Relaxed surfaces of TiO2 (I41/amd)

Miller indices refer to the conventional cell with roughly a = 3.8 Å, c = 9.5 Å. A slab's termination, or an adsorbate's site, needn't be the most stable one. Unless it was free, the lattice is the bulk crystal's, which may come from another functional.

A (100) slab (72 O and 36 Ti atoms), relaxed in r2SCAN+rVV10:
108
Lattice="3.7755 0 0 0 28.5896 0 0 0 27.9143" pbc="T T F"
O 1.888 0.371 7.103
O 0 2.011 7.103
O 1.888 4.204 7.255
O 0 26.768 7.255
Ti 1.888 2.393 7.447
Ti 0 28.579 7.447
Ti 1.888 4.746 9.005
O 1.888 6.731 9.001
O 0 24.241 9.001
Ti 0 26.226 9.005
O 1.888 2.662 9.21
O 0 5.104 9.158
O 0 8.934 9.178
O 1.888 22.038 9.178
O 1.888 25.868 9.158
O 0 28.31 9.21
Ti 0 7.122 9.398
Ti 1.888 23.85 9.398
Ti 0 9.508 10.919
O 0 11.5 10.939
O 1.888 19.472 10.939
Ti 1.888 21.464 10.919
O 1.888 4.342 11.036
O 0 26.63 11.036
O 0 7.439 11.139
O 1.888 9.872 11.069
O 1.888 13.71 11.143
O 0 17.262 11.143
O 0 21.1 11.069
O 1.888 23.533 11.139
Ti 0 0.002 11.203
O 1.888 0.397 11.156
O 0 1.985 11.156
Ti 1.888 2.381 11.203
Ti 1.888 11.899 11.335
Ti 0 19.073 11.335
Ti 1.888 4.784 12.843
Ti 0 26.188 12.843
Ti 1.888 14.281 12.891
Ti 0 16.691 12.891
O 1.888 2.824 13.022
O 0 5.169 12.951
O 1.888 6.759 13.028
O 0 9.106 12.966
O 0 14.702 12.964
O 1.888 16.27 12.964
O 1.888 21.866 12.966
O 0 24.213 13.028
O 1.888 25.803 12.951
O 0 28.148 13.022
Ti 0 7.145 13.139
O 1.888 12.203 13.082
O 0 18.769 13.082
Ti 1.888 23.827 13.139
O 1.888 4.475 14.832
Ti 0 9.532 14.776
Ti 1.888 21.44 14.776
O 0 26.497 14.832
O 0 7.571 14.948
O 1.888 9.919 14.886
O 1.888 13.853 14.892
O 0 17.119 14.892
O 0 21.053 14.886
O 1.888 23.401 14.948
O 1.888 0.407 14.951
O 0 1.976 14.951
Ti 1.888 2.397 15.024
O 0 11.508 14.964
O 1.888 19.464 14.964
Ti 0 28.575 15.024
Ti 1.888 11.893 15.071
Ti 0 19.079 15.071
Ti 1.888 4.778 16.579
Ti 0 26.194 16.579
Ti 1.888 14.297 16.712
Ti 0 16.675 16.712
O 1.888 2.968 16.771
O 1.888 6.806 16.846
O 0 9.238 16.775
O 0 14.692 16.758
O 1.888 16.28 16.758
O 1.888 21.734 16.775
O 0 24.166 16.846
O 0 28.004 16.771
O 1.888 12.335 16.879
O 0 18.637 16.879
O 0 5.177 16.975
Ti 0 7.169 16.995
Ti 1.888 23.803 16.995
O 1.888 25.795 16.975
Ti 0 9.555 18.516
Ti 1.888 21.417 18.516
O 0 7.743 18.737
O 1.888 14.015 18.704
O 0 16.957 18.704
O 1.888 23.229 18.737
O 0 11.573 18.757
O 1.888 19.399 18.757
O 1.888 9.947 18.913
Ti 1.888 11.931 18.91
Ti 0 19.041 18.91
O 0 21.025 18.913
Ti 1.888 14.284 20.468
Ti 0 16.688 20.468
O 1.888 12.473 20.66
O 0 18.499 20.66
O 0 14.666 20.811
O 1.888 16.306 20.811

A (213) slab (28 O and 14 Ti atoms), relaxed in r2SCAN+rVV10:
42
Lattice="5.4618 0 0 1.3049 8.3409 0 0 0 25.8795" pbc="T T F"
O 2.617 7.382 7.441
O 4.021 0.085 7.782
Ti 4.124 7.136 8.416
Ti 1.397 8.063 8.671
O 1.309 3.944 8.923
O 4 5.206 9.012
O 6.031 6.635 9.326
O 3.288 7.915 9.768
Ti 2.844 3.931 9.909
Ti 5.683 4.904 10.041
O 5.404 0.926 10.253
O 2.654 2.12 10.6
O 4.65 3.536 10.775
O 1.966 4.863 11.132
Ti 1.601 0.668 11.318
Ti 4.359 1.829 11.581
O 5.316 5.96 11.812
O 3.338 0.326 12.181
O 2.54 7.334 12.247
O 0.588 1.665 12.564
Ti 1.515 5.835 12.848
Ti 4.31 6.925 13.031
O 3.932 2.755 13.315
O 3.285 5.427 13.633
O 1.182 4.094 13.699
O 5.971 6.801 14.067
Ti 5.623 2.591 14.298
Ti 2.919 3.752 14.561
O 3.859 7.898 14.748
O 5.332 0.884 15.104
O 1.866 2.3 15.279
O 4.578 3.494 15.627
Ti 5.604 7.856 15.838
Ti 1.676 0.489 15.971
O 2.537 4.845 16.111
O 5.256 6.125 16.553
O 1.825 7.554 16.868
O 3.211 0.476 16.956
Ti 4.428 4.697 17.209
Ti 1.701 5.625 17.463
O 5.961 4.335 18.098
O 3.208 5.379 18.439
